Relaxed point defects in HfO2 (Pnma)

Each is one defect in a periodic cell, named by the atoms that it adds and removes. Nearby atoms may have rearranged, and its site needn't be the most stable one. Unless it was free, the lattice is the bulk crystal's, which may come from another functional.

F in place of one O atom (FHf84O167, charge +1), relaxed in r2SCAN:
252
Lattice="-11.082 6.6335 6.4679 5.541 3.3168 12.9358 11.082 9.9503 0" pbc="T T T"
Hf 6.91 7.466 0.696
O 2.89 2.48 1.046
O 8.432 9.118 1.027
O 0.1 2.502 2.182
O 5.648 5.783 2.221
O 5.655 9.119 2.207
Hf 4.14 4.134 2.544
Hf -1.414 4.156 2.521
Hf 4.143 7.461 2.538
Hf 9.657 10.778 2.519
O 1.993 4.157 2.735
O 1.996 7.465 2.739
O 7.524 7.455 2.74
O 7.525 10.779 2.735
O -2.007 2.491 3.712
O -2 5.803 3.729
O 3.54 5.804 3.723
O 3.543 9.122 3.725
O 9.073 9.116 3.714
O 3.541 12.441 3.729
Hf 1.335 2.523 3.876
Hf -4.149 5.807 3.932
Hf 1.394 5.821 3.932
Hf 6.934 5.8 3.935
Hf 1.396 9.123 3.934
Hf 6.927 9.12 3.928
Hf 6.928 12.441 3.928
O 10.938 10.778 4.238
O -5.659 4.147 4.263
O -0.126 4.134 4.257
O -0.121 7.463 4.26
O 5.416 7.457 4.264
O -0.115 10.782 4.258
O 5.418 10.782 4.261
O -2.886 4.137 5.442
O -2.89 7.458 5.445
O 2.647 7.465 5.436
O 8.199 7.472 5.444
O -2.899 10.793 5.434
O 2.65 10.776 5.44
O 8.187 10.783 5.433
O 2.652 14.101 5.444
O 2.67 4.181 5.456
Hf -6.917 5.805 5.778
Hf -1.377 5.797 5.772
Hf 4.159 5.83 5.768
Hf -1.379 9.118 5.774
Hf 4.162 9.131 5.77
Hf 9.702 9.129 5.757
Hf -1.374 12.435 5.766
Hf 4.16 12.44 5.772
Hf 9.702 12.432 5.755
O 0.809 2.441 5.947
O -4.767 5.8 5.981
O 0.768 5.803 5.972
O 6.317 5.809 5.974
O -4.771 9.128 5.973
O 0.768 9.12 5.974
O 6.312 9.125 5.971
O 0.773 12.435 5.968
O 6.31 12.438 5.976
O 0.778 15.754 5.971
O -0.775 14.089 6.948
O -0.75 4.121 6.952
O 4.776 4.164 6.973
O -6.31 7.463 6.966
O -0.779 7.46 6.961
O 4.768 7.473 6.961
O -6.319 10.777 6.964
O -0.778 10.778 6.957
O 4.768 10.784 6.964
O 10.278 10.781 6.956
O 4.763 14.098 6.968
Hf 1.394 4.138 7.145
Hf -9.708 7.463 7.158
Hf -4.164 7.464 7.154
Hf 1.372 7.462 7.166
Hf 6.915 7.471 7.165
Hf -4.17 10.786 7.166
Hf 1.373 10.776 7.163
Hf 6.914 10.779 7.159
Hf 1.372 14.087 7.155
Hf 6.914 14.088 7.165
Hf 12.379 10.78 7.273
O 2.89 2.44 7.458
O -2.643 5.784 7.498
O 2.89 5.821 7.497
O -2.659 9.127 7.492
O 2.885 9.122 7.492
O 8.427 9.121 7.493
O -2.652 12.442 7.499
O 2.882 12.434 7.49
O 8.427 12.445 7.495
O 2.89 15.762 7.513
O -5.454 5.808 8.7
O 0.115 5.8 8.669
O 5.665 5.809 8.677
O -5.452 9.117 8.698
O 0.114 9.117 8.674
O 5.659 9.122 8.675
O 11.23 9.186 8.655
O 0.112 12.434 8.675
O 11.231 12.376 8.652
O 5.648 12.457 8.689
O 0.099 15.735 8.651
Hf 4.159 4.152 9.018
Hf -6.948 7.462 9.011
Hf -1.392 7.46 9.005
Hf 4.142 7.464 9
Hf -1.397 10.777 9.003
Hf 4.142 10.781 9.004
Hf 9.663 10.78 9.016
Hf -1.415 14.085 8.987
Hf 4.139 14.106 9.013
Hf 9.682 14.097 8.989
O 2.006 4.133 9.186
O -9.114 7.461 9.223
O -3.548 7.459 9.198
O 1.993 7.461 9.208
O 7.541 7.466 9.209
O -3.554 10.772 9.214
O 1.993 10.773 9.207
O 7.523 10.785 9.209
O 13.097 10.78 9.241
O 1.992 14.084 9.202
O 7.526 14.102 9.214
O -1.996 5.798 10.192
O 3.541 5.802 10.195
O -7.586 9.096 10.245
O -2 9.118 10.196
O 3.54 9.119 10.192
O 9.084 9.118 10.188
O -2.003 12.438 10.194
O 3.538 12.436 10.191
O 9.083 12.442 10.182
O 14.637 12.438 10.19
O 3.495 15.778 10.246
Hf 1.335 15.717 10.345
Hf -4.143 5.81 10.396
Hf 1.391 5.796 10.387
Hf 6.941 5.81 10.399
Hf -4.143 9.111 10.396
Hf 1.392 9.113 10.399
Hf 6.928 9.121 10.396
Hf 1.393 12.419 10.398
Hf 6.931 12.441 10.403
Hf 12.488 12.439 10.411
O 5.43 4.147 10.725
O -5.666 7.463 10.737
O -0.119 7.457 10.725
O 5.42 7.463 10.726
O -0.121 10.777 10.726
O 5.412 10.783 10.731
O 10.951 10.783 10.741
O -0.127 14.102 10.724
O 10.973 14.076 10.701
O -5.686 10.749 10.752
O 5.395 14.125 10.752
O 2.644 4.133 11.898
O -2.898 7.461 11.904
O 2.647 7.461 11.906
O 8.193 7.457 11.911
O -2.879 10.794 11.914
O 2.648 10.777 11.908
O 8.191 10.781 11.901
O 2.669 14.063 11.925
O 8.198 14.084 11.906
F 2.674 17.413 11.925
Hf -1.379 5.804 12.239
Hf 4.163 5.804 12.236
Hf -1.374 9.128 12.241
Hf 4.161 9.117 12.233
Hf 9.703 9.122 12.238
Hf -6.853 9.19 12.244
Hf -1.373 12.446 12.238
Hf 4.155 12.413 12.237
Hf 9.706 12.431 12.231
Hf 15.251 12.433 12.233
Hf 4.227 15.688 12.245
O 0.768 5.797 12.432
O 6.314 5.805 12.441
O -4.745 9.138 12.45
O 0.771 9.122 12.442
O 6.312 9.121 12.436
O 0.771 12.439 12.44
O 6.309 12.435 12.439
O 11.852 12.437 12.446
O 6.333 15.739 12.449
O 0.808 15.801 12.416
O 11.849 9.122 12.451
O 4.766 4.143 13.42
O -0.776 7.463 13.424
O 4.763 7.466 13.419
O -0.772 10.785 13.431
O 4.767 10.771 13.431
O 10.306 10.776 13.434
O -0.749 14.122 13.423
O 4.773 14.08 13.442
O 10.306 14.093 13.424
O 4.767 17.414 13.378
Hf -4.162 7.463 13.634
Hf 1.369 7.46 13.625
Hf 6.911 7.469 13.624
Hf -4.145 10.796 13.639
Hf 1.374 10.78 13.637
Hf 6.915 10.777 13.631
Hf 1.394 14.104 13.614
Hf 6.934 14.081 13.637
Hf 12.449 14.095 13.626
O 2.888 15.803 13.927
O 2.887 5.797 13.957
O -2.646 9.123 13.963
O 2.888 9.113 13.964
O 8.422 9.124 13.955
O 2.889 12.423 13.968
O 8.427 12.435 13.958
O -2.638 12.457 13.966
O 8.433 15.752 13.961
O -5.42 9.111 15.129
O 0.116 9.126 15.145
O 5.656 9.12 15.145
O 0.117 12.441 15.143
O 5.661 12.435 15.147
O 5.659 15.769 15.129
O 11.196 15.757 15.14
Hf 4.151 17.414 15.447
Hf -1.392 7.465 15.474
Hf -1.387 10.779 15.479
Hf 4.144 10.78 15.472
Hf -1.395 14.096 15.462
Hf 4.156 14.09 15.487
Hf 9.689 14.099 15.473
O 1.988 7.465 15.671
O -3.537 10.784 15.677
O 1.995 10.78 15.68
O 2.004 14.111 15.658
O 7.538 14.098 15.676
O 7.545 17.415 15.672
O -1.996 9.123 16.669
O -1.99 12.444 16.665
O 3.539 12.441 16.668
O 3.554 15.756 16.658
Hf -4.144 9.118 16.862
Hf 1.391 12.447 16.859
Hf 1.405 15.757 16.883
Hf 6.935 15.76 16.861
O -0.115 10.782 17.201
O -0.107 14.118 17.176
O 5.43 17.416 17.186
O -2.885 10.784 18.385
O 2.643 17.411 18.374
Hf -1.379 12.434 18.714

F in place of one O atom (FHf32O63, charge +1), loosely relaxed in HSE06:
96
Lattice="5.541 -6.6335 6.4679 -5.541 -6.6335 6.4679 5.541 -6.6335 -6.4679" pbc="T T T"
O 5.638 -7.48 -4.273
Hf 4.143 -9.126 -3.923
Hf 4.119 -5.806 -3.944
O 7.536 -9.132 -3.736
O 3.527 -7.47 -2.746
O 5.429 -9.113 -2.218
O 2.673 -9.144 -1.023
O 2.652 -5.804 -1.033
Hf 4.166 -10.778 -0.679
Hf 4.157 -7.46 -0.697
O 0.781 -10.78 -0.495
O 6.31 -10.778 -0.502
O 0.79 -7.481 -0.507
O 0.787 -4.13 -0.508
O 4.774 -12.44 0.5
O 10.318 -12.439 0.498
O 4.797 -9.1 0.499
O 4.737 -5.805 0.494
Hf 1.382 -12.438 0.682
Hf 6.921 -12.438 0.671
Hf 1.399 -9.126 0.685
Hf 6.941 -9.11 0.657
Hf 1.386 -5.804 0.675
Hf 1.399 -2.487 0.684
O 2.902 -14.11 1.045
O 8.423 -14.077 1.022
O 2.903 -10.771 1.046
O 8.425 -10.796 1.022
O 2.88 -7.474 1.01
O 2.88 -4.135 1.008
O 5.616 -14.098 2.231
O 0.096 -10.766 2.193
O 5.613 -10.782 2.235
O 0.11 -7.457 2.199
O 5.684 -7.399 2.202
O 0.109 -4.156 2.2
Hf 4.141 -15.74 2.54
Hf 4.142 -12.439 2.549
Hf -1.398 -9.118 2.541
Hf 4.141 -9.139 2.541
Hf -1.38 -5.805 2.522
Hf 4.137 -5.806 2.558
O 7.529 -15.767 2.716
O 1.977 -12.44 2.744
O 7.517 -12.439 2.727
O 1.996 -9.114 2.733
O 7.527 -9.112 2.717
O 1.999 -5.806 2.724
O -2.014 -10.774 3.72
O -1.989 -7.465 3.729
O 3.545 -7.468 3.717
O -1.989 -4.147 3.731
O 3.498 -14.079 3.781
O 3.497 -10.8 3.784
Hf 1.335 -14.129 3.872
Hf 6.923 -14.096 3.904
Hf 1.333 -10.752 3.87
Hf 6.923 -10.784 3.905
Hf 1.39 -7.453 3.919
Hf 1.391 -4.162 3.919
O -0.142 -12.438 4.232
O -0.112 -9.132 4.249
O -0.101 -5.806 4.244
O 5.413 -15.752 4.253
O 5.419 -12.442 4.261
O 5.413 -9.125 4.254
O -2.87 -9.101 5.443
O 2.655 -5.803 5.425
O 2.678 -15.792 5.456
F 2.678 -12.441 5.469
O 2.678 -9.085 5.458
O -2.873 -5.807 5.46
Hf 4.164 -17.432 5.769
Hf 4.222 -14.164 5.785
Hf -1.383 -10.785 5.769
Hf 4.22 -10.714 5.788
Hf -1.375 -7.467 5.786
Hf 4.162 -7.446 5.77
O 0.805 -14.048 5.95
O 0.806 -10.829 5.948
O -4.761 -7.465 5.975
O 0.769 -7.467 5.966
O 4.771 -12.44 6.911
O 4.776 -15.766 6.964
O -0.744 -9.145 6.965
O 4.775 -9.111 6.966
Hf 1.398 -9.136 7.127
Hf 1.293 -12.438 7.28
O 2.885 -14.057 7.461
O 2.885 -10.826 7.46
O 0.144 -10.844 8.67
O 2.021 -12.439 9.249
O -1.996 -10.776 10.184
Hf 1.407 -14.097 10.407
Hf 1.406 -10.782 10.406
O -0.13 -12.44 10.75

F in place of one O atom (FHf32O63, atomic moments summing to 0.7 μB), loosely relaxed in HSE06:
96
Lattice="5.541 -6.6335 6.4679 -5.541 -6.6335 6.4679 5.541 -6.6335 -6.4679" pbc="T T T"
O 5.637 -7.474 -4.274
Hf 4.112 -5.804 -3.952
Hf 4.14 -9.127 -3.929
O 7.531 -9.133 -3.739
O 3.518 -7.469 -2.749
O 5.414 -9.106 -2.212
O 2.665 -9.144 -1.023
O 2.639 -5.803 -1.039
Hf 4.164 -10.776 -0.682
Hf 4.157 -7.462 -0.709
O 0.78 -10.781 -0.497
O 6.305 -10.778 -0.506
O 0.783 -7.483 -0.511
O 0.777 -4.129 -0.514
O 4.775 -12.441 0.501
O 10.318 -12.439 0.495
O 4.8 -9.097 0.504
O 4.732 -5.806 0.489
Hf 1.381 -12.437 0.686
Hf 6.92 -12.439 0.671
Hf 1.396 -9.126 0.686
Hf 6.944 -9.108 0.657
Hf 1.387 -5.803 0.67
Hf 1.396 -2.49 0.686
O 2.911 -14.114 1.05
O 8.429 -14.076 1.023
O 8.431 -10.797 1.022
O 2.883 -7.475 1.005
O 2.881 -4.134 1.003
O 2.914 -10.767 1.051
O 5.615 -14.1 2.234
O 0.096 -10.77 2.191
O 5.609 -10.785 2.241
O 0.11 -7.467 2.201
O 5.688 -7.386 2.2
O 0.11 -4.148 2.203
Hf 4.134 -15.739 2.533
Hf 4.137 -12.439 2.546
Hf -1.406 -9.12 2.533
Hf 4.135 -9.141 2.537
Hf -1.381 -5.806 2.523
Hf 4.137 -5.806 2.552
O 7.526 -15.767 2.714
O 1.976 -12.441 2.74
O 7.51 -12.439 2.722
O 1.993 -9.115 2.73
O 7.519 -9.113 2.713
O 1.994 -5.806 2.715
O -2.025 -10.775 3.717
O -1.992 -7.468 3.733
O 3.537 -7.467 3.717
O -1.991 -4.146 3.735
O 3.491 -14.082 3.783
O 3.49 -10.799 3.789
Hf 1.326 -14.13 3.872
Hf 6.917 -14.095 3.906
Hf 1.323 -10.752 3.87
Hf 6.916 -10.785 3.908
Hf 1.386 -7.452 3.918
Hf 1.388 -4.162 3.92
O -0.157 -12.437 4.235
O -0.109 -5.808 4.243
O 5.404 -15.761 4.251
O 5.401 -12.448 4.265
O -0.129 -9.14 4.254
O 5.402 -9.115 4.253
O -2.881 -9.103 5.441
O 2.645 -5.804 5.422
O 2.67 -15.792 5.453
F 2.684 -12.445 5.483
O 2.672 -9.085 5.459
O -2.877 -5.807 5.463
Hf 4.163 -17.432 5.76
Hf 4.217 -14.162 5.78
Hf -1.382 -10.785 5.756
Hf 4.212 -10.716 5.786
Hf -1.377 -7.471 5.784
Hf 4.163 -7.447 5.763
O 0.806 -14.046 5.948
O 0.808 -10.832 5.945
O -4.761 -7.463 5.974
O 0.766 -7.469 5.961
O 4.774 -12.442 6.924
O 4.777 -15.768 6.962
O -0.743 -9.149 6.967
O 4.775 -9.11 6.967
Hf 1.399 -9.139 7.128
Hf 1.283 -12.437 7.294
O 2.896 -14.07 7.467
O 2.895 -10.816 7.467
O 0.149 -10.855 8.666
O 2.026 -12.441 9.249
O -2.002 -10.778 10.183
Hf 1.402 -14.1 10.411
Hf 1.404 -10.781 10.409
O -0.139 -12.439 10.753

W in place of one Hf atom (Hf31O64W, charge +2), loosely relaxed in HSE06:
96
Lattice="5.541 -6.6335 6.4679 -5.541 -6.6335 6.4679 5.541 -6.6335 -6.4679" pbc="T T T"
O 5.811 -7.27 -4.343
Hf 4.096 -9.168 -3.941
Hf 4.194 -5.803 -3.893
O 7.58 -9.089 -3.789
O 3.58 -7.482 -2.761
O 5.468 -9.071 -2.304
O 2.649 -5.804 -1.078
O 2.643 -9.163 -1.009
Hf 4.15 -10.81 -0.691
Hf 4.157 -7.467 -0.681
O 6.307 -10.763 -0.528
O 0.768 -7.477 -0.513
O 0.768 -4.13 -0.514
O 0.777 -10.898 -0.426
O 4.806 -12.437 0.505
O 10.349 -12.438 0.507
O 4.69 -9.17 0.516
O 4.766 -5.804 0.482
Hf 6.962 -12.437 0.662
Hf 1.383 -9.131 0.676
Hf 6.898 -9.139 0.702
Hf 1.377 -5.803 0.663
Hf 1.384 -2.477 0.675
W 1.338 -12.436 0.795
O 8.426 -14.136 1.012
O 2.77 -13.889 0.975
O 2.77 -10.985 0.975
O 8.424 -10.74 1.011
O 2.864 -7.416 0.998
O 2.864 -4.192 0.998
O 0.271 -10.972 2.125
O 5.669 -14.144 2.231
O 5.669 -10.73 2.231
O 0.088 -7.46 2.197
O 5.636 -7.467 2.209
O 0.088 -4.148 2.196
Hf 4.203 -12.436 2.549
Hf -1.445 -9.073 2.528
Hf -1.393 -5.803 2.524
Hf 4.105 -5.803 2.52
Hf 4.197 -15.795 2.61
Hf 4.197 -9.08 2.61
O 2.062 -12.438 2.725
O 7.567 -12.438 2.709
O 2.039 -9.152 2.68
O 1.957 -5.804 2.732
O 7.524 -15.773 2.763
O 7.525 -9.102 2.763
O 3.587 -14.095 3.743
O -1.961 -10.759 3.707
O 3.587 -10.779 3.743
O -2.003 -7.443 3.747
O 3.496 -7.445 3.727
O -2.002 -4.164 3.747
Hf 6.96 -14.08 3.92
Hf 6.961 -10.796 3.919
Hf 1.357 -7.482 3.88
Hf 1.357 -4.125 3.88
Hf 1.436 -14.094 3.955
Hf 1.435 -10.781 3.955
O 5.488 -12.438 4.224
O -0.073 -9.17 4.165
O 5.42 -15.862 4.333
O -0.079 -12.437 4.273
O 5.419 -9.011 4.334
O -0.142 -5.804 4.268
O 2.657 -15.718 5.44
O 2.608 -12.437 5.426
O 2.657 -9.156 5.439
O -2.896 -9.079 5.459
O -2.987 -5.804 5.473
O 2.714 -5.805 5.496
Hf 4.149 -17.411 5.758
Hf 4.165 -14.116 5.803
Hf -1.383 -10.773 5.786
Hf 4.166 -10.759 5.802
Hf 4.15 -7.464 5.756
Hf -1.391 -7.431 5.777
O 0.766 -7.478 5.94
O 0.748 -14.127 6
O 0.749 -10.748 6
O -4.763 -7.343 6.042
O 4.757 -12.437 6.94
O 4.802 -15.787 6.986
O -0.85 -9.071 6.985
O 4.803 -9.088 6.986
Hf 1.354 -12.438 7.153
Hf 1.357 -9.102 7.169
O 2.905 -14.119 7.512
O 2.905 -10.755 7.511
O 0.095 -10.773 8.678
O 1.991 -12.437 9.19
O -2.045 -10.795 10.197
Hf 1.377 -14.066 10.404
Hf 1.377 -10.809 10.405
O -0.141 -12.437 10.703

W in place of one Hf atom (Hf31O64W, charge +1, atomic moments summing to 1 μB), loosely relaxed in HSE06:
96
Lattice="5.541 -6.6335 6.4679 -5.541 -6.6335 6.4679 5.541 -6.6335 -6.4679" pbc="T T T"
O 5.559 -7.598 -4.142
Hf 4.135 -9.131 -3.92
Hf 4.189 -5.832 -3.898
O 7.549 -9.104 -3.757
O 3.521 -7.477 -2.678
O 5.399 -9.236 -2.171
O 2.653 -9.159 -0.973
O 2.647 -5.775 -1.01
Hf 4.23 -10.765 -0.742
Hf 4.115 -7.473 -0.647
O 0.777 -10.816 -0.486
O 6.37 -10.792 -0.491
O 0.771 -7.451 -0.5
O 0.766 -4.136 -0.495
O 4.805 -12.434 0.456
O 4.74 -9.16 0.528
O 4.767 -5.805 0.504
W 1.498 -12.366 0.573
Hf 6.958 -12.437 0.71
Hf 1.35 -9.086 0.704
Hf 6.924 -9.123 0.685
Hf 1.36 -5.782 0.698
Hf 1.365 -2.464 0.682
O 2.845 -13.961 0.946
O 8.472 -14.084 1.046
O 2.863 -10.941 0.987
O 8.47 -10.775 1.042
O 2.857 -7.433 1.029
O 2.875 -4.145 1.039
O 5.649 -14.08 2.213
O 5.659 -10.788 2.229
O 0.109 -10.683 2.236
O 0.132 -7.462 2.188
O 5.643 -7.48 2.217
O 0.108 -4.172 2.2
Hf 4.142 -12.44 2.498
Hf -1.391 -9.135 2.535
Hf -1.406 -5.807 2.518
Hf 4.139 -5.8 2.549
Hf 4.165 -15.768 2.573
O 1.901 -12.461 2.61
Hf 4.19 -9.111 2.593
O 7.521 -15.746 2.734
O 7.568 -12.439 2.748
O 2.044 -9.132 2.708
O 7.535 -9.13 2.738
O 1.995 -5.804 2.76
O 3.518 -14.072 3.696
O 3.524 -10.81 3.708
O -2.004 -7.453 3.711
O 3.544 -7.453 3.747
O -2.031 -4.172 3.723
O -1.98 -10.776 3.753
Hf 1.363 -14.106 3.922
Hf 6.921 -14.079 3.924
Hf 1.379 -10.78 3.916
Hf 6.95 -10.797 3.936
Hf 1.399 -7.484 3.901
Hf 1.381 -4.137 3.9
O -0.08 -12.433 4.235
O 5.421 -12.44 4.249
O 5.418 -15.758 4.277
O -0.104 -9.061 4.26
O 5.43 -9.103 4.29
O -0.136 -5.806 4.266
O 2.662 -15.737 5.437
O 2.608 -12.438 5.405
O 2.669 -9.13 5.437
O -2.917 -5.821 5.412
O -2.885 -9.103 5.456
O 2.764 -5.803 5.526
Hf -1.324 -7.466 5.736
Hf 4.155 -17.413 5.791
Hf 4.149 -14.092 5.754
Hf -1.41 -10.771 5.809
Hf 4.157 -10.774 5.766
Hf 4.184 -7.452 5.796
O 0.727 -14.121 5.965
O 0.741 -10.759 5.965
O 0.824 -7.453 5.968
O -4.737 -7.408 5.988
O 4.774 -15.742 6.944
O 4.744 -12.438 6.943
O 4.942 -19.076 7.042
O -0.794 -9.081 6.979
O 4.779 -9.118 6.953
Hf 1.369 -12.438 7.124
Hf 1.386 -9.122 7.144
O 2.865 -14.093 7.467
O 2.873 -10.776 7.474
O 0.093 -10.763 8.681
O 1.978 -12.441 9.179
O -2.01 -10.78 10.213
Hf 1.398 -14.097 10.372
Hf 1.381 -10.777 10.359
O -0.115 -12.43 10.721

W in place of one Hf atom (Hf31O64W, atomic moments summing to 1.9 μB), loosely relaxed in HSE06:
96
Lattice="5.541 -6.6335 6.4679 -5.541 -6.6335 6.4679 5.541 -6.6335 -6.4679" pbc="T T T"
O 5.557 -7.589 -4.143
Hf 4.137 -9.121 -3.918
Hf 4.188 -5.804 -3.901
O 7.539 -9.109 -3.742
O 3.516 -7.473 -2.689
O 5.399 -9.229 -2.17
O 2.668 -9.142 -0.998
O 2.649 -5.801 -0.987
Hf 4.23 -10.764 -0.738
Hf 4.126 -7.467 -0.661
O 0.793 -10.798 -0.521
O 6.372 -10.795 -0.493
O 0.775 -7.465 -0.491
O 0.775 -4.143 -0.49
W 1.557 -12.437 0.528
O 4.801 -12.438 0.455
O 4.775 -9.142 0.508
O 4.77 -5.804 0.513
Hf 6.945 -12.436 0.72
Hf 1.375 -9.14 0.685
Hf 6.932 -9.122 0.675
Hf 1.357 -5.804 0.707
Hf 1.377 -2.468 0.683
O 8.464 -14.089 1.045
O 2.907 -14.035 0.992
O 2.907 -10.844 0.993
O 8.464 -10.784 1.044
O 2.877 -7.47 1.042
O 2.879 -4.134 1.042
O 5.65 -14.068 2.21
O 5.65 -10.807 2.211
O 5.634 -7.48 2.215
O 0.117 -7.432 2.201
O 0.115 -4.177 2.202
O 0.02 -10.648 2.321
Hf 4.108 -12.437 2.481
Hf -1.404 -9.12 2.548
Hf -1.404 -5.804 2.523
Hf 4.154 -15.747 2.551
Hf 4.156 -9.127 2.554
Hf 4.148 -5.803 2.557
O 7.52 -15.742 2.728
O 1.88 -12.438 2.654
O 2.001 -9.132 2.726
O 7.52 -9.133 2.728
O 7.562 -12.437 2.752
O 2.007 -5.803 2.758
O 3.511 -14.069 3.702
O 3.511 -10.806 3.704
O 3.544 -7.467 3.745
O -2.027 -7.449 3.709
O -2.028 -4.16 3.71
O -2.023 -10.768 3.777
Hf 1.363 -14.09 3.911
Hf 6.918 -14.081 3.925
Hf 1.363 -10.784 3.91
Hf 6.92 -10.794 3.926
Hf 1.396 -7.473 3.908
Hf 1.394 -4.134 3.908
O 5.417 -15.729 4.26
O -0.115 -12.436 4.261
O 5.41 -12.438 4.251
O 5.417 -9.146 4.261
O -0.14 -9.013 4.297
O -0.13 -5.805 4.267
O 2.671 -15.745 5.443
O 2.629 -12.439 5.419
O 2.673 -9.129 5.445
O -2.838 -5.806 5.393
O -2.874 -9.1 5.466
O 2.753 -5.803 5.515
Hf -1.31 -7.477 5.728
Hf 4.178 -17.429 5.8
Hf 4.158 -14.1 5.752
Hf -1.412 -10.775 5.805
Hf 4.159 -10.774 5.753
Hf 4.177 -7.445 5.802
O -4.749 -7.443 5.947
O 0.745 -14.109 5.957
O 0.748 -10.765 5.957
O 0.832 -7.445 5.975
O 4.75 -12.438 6.942
O 4.781 -15.752 6.954
O -0.764 -9.1 6.974
O 4.782 -9.121 6.956
O 4.918 -19.071 7.054
Hf 1.375 -12.437 7.122
Hf 1.391 -9.12 7.142
O 2.871 -14.095 7.47
O 2.873 -10.78 7.47
O 0.093 -10.76 8.682
O 1.971 -12.437 9.177
O -1.998 -10.773 10.212
Hf 1.381 -14.106 10.355
Hf 1.379 -10.769 10.354
O -0.116 -12.436 10.723

W in place of one Hf atom (Hf31O64W, charge -1, atomic moments summing to 2.9 μB), relaxed in HSE06:
96
Lattice="5.541 -6.6335 6.4679 -5.541 -6.6335 6.4679 5.541 -6.6335 -6.4679" pbc="T T T"
O 5.559 -7.576 -4.162
Hf 4.128 -9.12 -3.926
Hf 4.21 -5.803 -3.918
O 7.532 -9.119 -3.725
O 3.514 -7.469 -2.704
O 5.384 -9.209 -2.166
O 2.657 -9.152 -1.009
O 2.648 -5.804 -0.997
Hf 4.218 -10.745 -0.748
Hf 4.138 -7.464 -0.674
O 0.783 -10.817 -0.458
O 6.324 -10.78 -0.491
O 0.778 -7.47 -0.491
O 0.778 -4.135 -0.492
O 4.759 -12.437 0.442
O 10.136 -12.437 0.512
O 4.79 -9.113 0.501
O 4.762 -5.803 0.503
W 1.755 -12.436 0.582
Hf 6.908 -12.436 0.703
Hf 1.36 -9.152 0.697
Hf 6.931 -9.108 0.681
Hf 1.365 -5.802 0.702
Hf 1.36 -2.453 0.696
O 8.381 -14.167 1.009
O 2.968 -14.133 1.036
O 2.969 -10.739 1.036
O 8.381 -10.707 1.008
O 2.887 -7.478 1.034
O 2.886 -4.129 1.033
O 5.655 -14.051 2.205
O 5.655 -10.821 2.203
O 5.642 -7.457 2.221
O 0.121 -7.445 2.202
O 0.122 -4.161 2.201
O 0.017 -10.664 2.307
Hf 4.144 -15.75 2.538
Hf 4.127 -12.436 2.506
Hf -1.413 -9.119 2.543
Hf 4.143 -9.122 2.537
Hf -1.394 -5.803 2.53
Hf 4.158 -5.802 2.552
O 7.512 -15.758 2.744
O 1.935 -12.437 2.745
O 7.58 -12.437 2.724
O 1.99 -9.121 2.743
O 7.513 -9.115 2.743
O 2.011 -5.803 2.734
O 3.534 -14.082 3.716
O 3.534 -10.791 3.715
O -2.011 -7.462 3.693
O 3.55 -7.464 3.742
O -2.01 -4.143 3.692
O -2.027 -10.77 3.764
Hf 1.375 -14.098 3.921
Hf 6.923 -14.089 3.917
Hf 1.375 -10.776 3.92
Hf 6.923 -10.784 3.916
Hf 1.406 -7.453 3.932
Hf 1.406 -4.153 3.931
O -0.121 -5.803 4.25
O 5.425 -15.737 4.257
O -0.116 -12.437 4.261
O 5.427 -12.436 4.256
O 5.425 -9.136 4.256
O -0.158 -9.031 4.303
O -2.879 -5.801 5.252
O 2.636 -15.728 5.417
O 2.657 -12.436 5.443
O 2.635 -9.143 5.416
O 2.596 -5.804 5.411
O -2.883 -9.088 5.46
Hf -1.323 -7.495 5.72
Hf 4.162 -17.434 5.812
Hf 4.161 -14.1 5.756
Hf -1.403 -10.775 5.794
Hf 4.161 -10.773 5.755
Hf 4.162 -7.439 5.812
O 0.751 -14.087 5.953
O 0.75 -10.786 5.953
O 0.783 -7.459 5.978
O -4.757 -7.422 6.01
O 4.762 -15.752 6.947
O 4.76 -12.436 6.95
O 4.762 -9.121 6.946
O -0.752 -9.127 6.97
Hf 1.375 -12.436 7.137
Hf 1.391 -9.131 7.149
O 2.873 -14.103 7.467
O 2.874 -10.768 7.466
O 0.101 -10.782 8.69
O 1.989 -12.436 9.164
O -1.991 -10.776 10.211
Hf 1.389 -14.08 10.401
Hf 1.39 -10.793 10.402
O -0.11 -12.437 10.725
